Relaxed structures: Hf2TiMnAl3

A uniaxial stress strained Hf2TiMnAl3 along [11-20]. Positive strain is tensile. The atoms and the rest of the lattice relaxed, so that the only stress is the imposed one.

Hf2TiMnAl3 (P6mm), spin-polarized, relaxed in optB86b-vdW (VASP):
{"group": "P6mm", "cell": {"a": 5.163, "c": 5.022}, "sites": [["Al", "3c", 0, 0.5, 0.495], ["Hf", "2b", "1/3", "2/3", 0.999], ["Mn", "1a", 0, 0, 0.2354], ["Ti", "1a", 0, 0, 0.7817]]}

Hf2TiMnAl3 (P6mm), spin-polarized, relaxed in SCAN+rVV10 (VASP) (doubtful):
{"group": "P6mm", "cell": {"a": 5.166, "c": 5.117}, "sites": [["Al", "3c", 0, 0.5, 0.4934], ["Hf", "2b", "1/3", "2/3", 0.996], ["Mn", "1a", 0, 0, 0.2543], ["Ti", "1a", 0, 0, 0.7736]]}

Hf2TiMnAl3 (P6mm), -2% uniaxial strain along [11-20], spin-polarized, relaxed in r2SCAN (our DFT code) (doubtful):
{"group": "Cmm2", "cell": {"a": 5.116, "b": 9.086, "c": 5.143}, "sites": [["Al", "2b", 0, 0.5, 0.495], ["Al", "4c", 0.25, 0.25, 0.4949], ["Hf", "4e", 0, 0.3347, 0.9973], ["Mn", "2a", 0, 0, 0.2508], ["Ti", "2a", 0, 0, 0.7698]]}

Hf2TiMnAl3 (P6mm), -2% uniaxial strain along [11-20], spin-polarized, relaxed in PBEsol (our DFT code):
{"group": "Cmm2", "cell": {"a": 5.038, "b": 8.938, "c": 5.018}, "sites": [["Al", "2b", 0, 0.5, 0.506], ["Al", "4c", 0.25, 0.25, 0.5053], ["Hf", "4e", 0, 0.3346, 0.0008], ["Mn", "2a", 0, 0, 0.763], ["Ti", "2a", 0, 0, 0.2188]]}

Hf2TiMnAl3 (P6mm), -2% uniaxial strain along [11-20], spin-polarized, relaxed in r2SCAN+rVV10 (our DFT code) (doubtful):
{"group": "Cmm2", "cell": {"a": 5.099, "b": 9.057, "c": 5.131}, "sites": [["Al", "2b", 0, 0.5, 0.4951], ["Al", "4c", 0.25, 0.25, 0.4949], ["Hf", "4e", 0, 0.3348, 0.9972], ["Mn", "2a", 0, 0, 0.2507], ["Ti", "2a", 0, 0, 0.77]]}

Hf2TiMnAl3 (P6mm), -1% uniaxial strain along [11-20], spin-polarized, relaxed in r2SCAN (our DFT code) (doubtful):
{"group": "Cmm2", "cell": {"a": 5.168, "b": 9.063, "c": 5.134}, "sites": [["Al", "2b", 0, 0.5, 0.5051], ["Al", "4c", 0.25, 0.25, 0.5052], ["Hf", "4e", 0, 0.334, 0.0025], ["Mn", "2a", 0, 0, 0.7493], ["Ti", "2a", 0, 0, 0.2301]]}

Hf2TiMnAl3 (P6mm), -1% uniaxial strain along [11-20], spin-polarized, relaxed in PBEsol (our DFT code):
{"group": "Cmm2", "cell": {"a": 5.089, "b": 8.921, "c": 5.005}, "sites": [["Al", "2b", 0, 0.5, 0.5056], ["Al", "4c", 0.25, 0.25, 0.5053], ["Hf", "4e", 0, 0.334, 0.001], ["Mn", "2a", 0, 0, 0.7634], ["Ti", "2a", 0, 0, 0.2184]]}

Hf2TiMnAl3 (P6mm), -1% uniaxial strain along [11-20], spin-polarized, relaxed in r2SCAN+rVV10 (our DFT code) (doubtful):
{"group": "Cmm2", "cell": {"a": 5.151, "b": 9.035, "c": 5.122}, "sites": [["Al", "2b", 0, 0.5, 0.505], ["Al", "4c", 0.25, 0.25, 0.5051], ["Hf", "4e", 0, 0.334, 0.0026], ["Mn", "2a", 0, 0, 0.7495], ["Ti", "2a", 0, 0, 0.2301]]}

Hf2TiMnAl3 (P6mm), +1% uniaxial strain along [11-20], spin-polarized, relaxed in r2SCAN (our DFT code) (doubtful):
{"group": "Cmm2", "cell": {"a": 5.273, "b": 9.02, "c": 5.117}, "sites": [["Al", "2b", 0, 0.5, 0.5054], ["Al", "4c", 0.25, 0.25, 0.5052], ["Hf", "4e", 0, 0.3326, 0.0023], ["Mn", "2a", 0, 0, 0.7495], ["Ti", "2a", 0, 0, 0.2301]]}

Hf2TiMnAl3 (P6mm), +1% uniaxial strain along [11-20], spin-polarized, relaxed in PBEsol (our DFT code):
{"group": "Cmm2", "cell": {"a": 5.192, "b": 8.888, "c": 4.98}, "sites": [["Al", "2b", 0, 0.5, 0.505], ["Al", "4c", 0.25, 0.25, 0.5052], ["Hf", "4e", 0, 0.3327, 0.0011], ["Mn", "2a", 0, 0, 0.7653], ["Ti", "2a", 0, 0, 0.217]]}

Hf2TiMnAl3 (P6mm), +1% uniaxial strain along [11-20], spin-polarized, relaxed in r2SCAN+rVV10 (our DFT code) (doubtful):
{"group": "Cmm2", "cell": {"a": 5.255, "b": 8.993, "c": 5.105}, "sites": [["Al", "2b", 0, 0.5, 0.5052], ["Al", "4c", 0.25, 0.25, 0.5051], ["Hf", "4e", 0, 0.3327, 0.0024], ["Mn", "2a", 0, 0, 0.7498], ["Ti", "2a", 0, 0, 0.2301]]}

Hf2TiMnAl3 (P6mm), +2% uniaxial strain along [11-20], spin-polarized, relaxed in r2SCAN (our DFT code) (doubtful):
{"group": "Cmm2", "cell": {"a": 5.325, "b": 9.0, "c": 5.108}, "sites": [["Al", "2b", 0, 0.5, 0.5055], ["Al", "4c", 0.25, 0.25, 0.5051], ["Hf", "4e", 0, 0.3319, 0.0022], ["Mn", "2a", 0, 0, 0.7497], ["Ti", "2a", 0, 0, 0.2302]]}

Hf2TiMnAl3 (P6mm), +2% uniaxial strain along [11-20], spin-polarized, relaxed in PBEsol (our DFT code):
{"group": "Cmm2", "cell": {"a": 5.244, "b": 8.874, "c": 4.967}, "sites": [["Al", "2b", 0, 0.5, 0.5048], ["Al", "4c", 0.25, 0.25, 0.5052], ["Hf", "4e", 0, 0.332, 0.0012], ["Mn", "2a", 0, 0, 0.766], ["Ti", "2a", 0, 0, 0.2164]]}

Hf2TiMnAl3 (P6mm), +2% uniaxial strain along [11-20], spin-polarized, relaxed in optB86b-vdW (VASP):
{"group": "Cmm2", "cell": {"a": 5.267, "b": 8.912, "c": 4.996}, "sites": [["Al", "2b", 0, 0.5, 0.5046], ["Al", "4c", 0.25, 0.25, 0.5048], ["Hf", "4e", 0, 0.3319, 0.0011], ["Mn", "2a", 0, 0, 0.7663], ["Ti", "2a", 0, 0, 0.2173]]}

Hf2TiMnAl3 (P6mm), +2% uniaxial strain along [11-20], spin-polarized, relaxed in r2SCAN+rVV10 (our DFT code) (doubtful):
{"group": "Cmm2", "cell": {"a": 5.307, "b": 8.973, "c": 5.096}, "sites": [["Al", "2b", 0, 0.5, 0.5053], ["Al", "4c", 0.25, 0.25, 0.505], ["Hf", "4e", 0, 0.3319, 0.0023], ["Mn", "2a", 0, 0, 0.75], ["Ti", "2a", 0, 0, 0.2302]]}

Hf2TiMnAl3 (P6mm), +2% uniaxial strain along [11-20], spin-polarized, relaxed in SCAN+rVV10 (VASP) (doubtful):
{"group": "Cmm2", "cell": {"a": 5.269, "b": 8.91, "c": 5.095}, "sites": [["Al", "2b", 0, 0.5, 0.5063], ["Al", "4c", 0.25, 0.25, 0.506], ["Hf", "4e", 0, 0.3322, 0.0034], ["Mn", "2a", 0, 0, 0.7474], ["Ti", "2a", 0, 0, 0.2276]]}

Hf2TiMnAl3 (P6mm), +2% uniaxial strain along [11-20], other dimensions held, spin-polarized, relaxed in r2SCAN (our DFT code) (doubtful):
{"group": "Cmm2", "cell": {"a": 5.325, "b": 9.042, "c": 5.125}, "sites": [["Al", "2b", 0, 0.5, 0.5054], ["Al", "4c", 0.25, 0.25, 0.5051], ["Hf", "4e", 0, 0.3322, 0.0021], ["Mn", "2a", 0, 0, 0.7498], ["Ti", "2a", 0, 0, 0.2303]]}

Hf2TiMnAl3 (P6mm), +2% uniaxial strain along [11-20], other dimensions held, spin-polarized, relaxed in PBEsol (our DFT code):
{"group": "Cmm2", "cell": {"a": 5.244, "b": 8.904, "c": 4.993}, "sites": [["Al", "2b", 0, 0.5, 0.5049], ["Al", "4c", 0.25, 0.25, 0.5052], ["Hf", "4e", 0, 0.3322, 0.0012], ["Mn", "2a", 0, 0, 0.7655], ["Ti", "2a", 0, 0, 0.2168]]}

Hf2TiMnAl3 (P6mm), +2% uniaxial strain along [11-20], other dimensions held, spin-polarized, relaxed in r2SCAN+rVV10 (our DFT code) (doubtful):
{"group": "Cmm2", "cell": {"a": 5.307, "b": 9.011, "c": 5.114}, "sites": [["Al", "2b", 0, 0.5, 0.5053], ["Al", "4c", 0.25, 0.25, 0.5051], ["Hf", "4e", 0, 0.3322, 0.0022], ["Mn", "2a", 0, 0, 0.75], ["Ti", "2a", 0, 0, 0.2302]]}
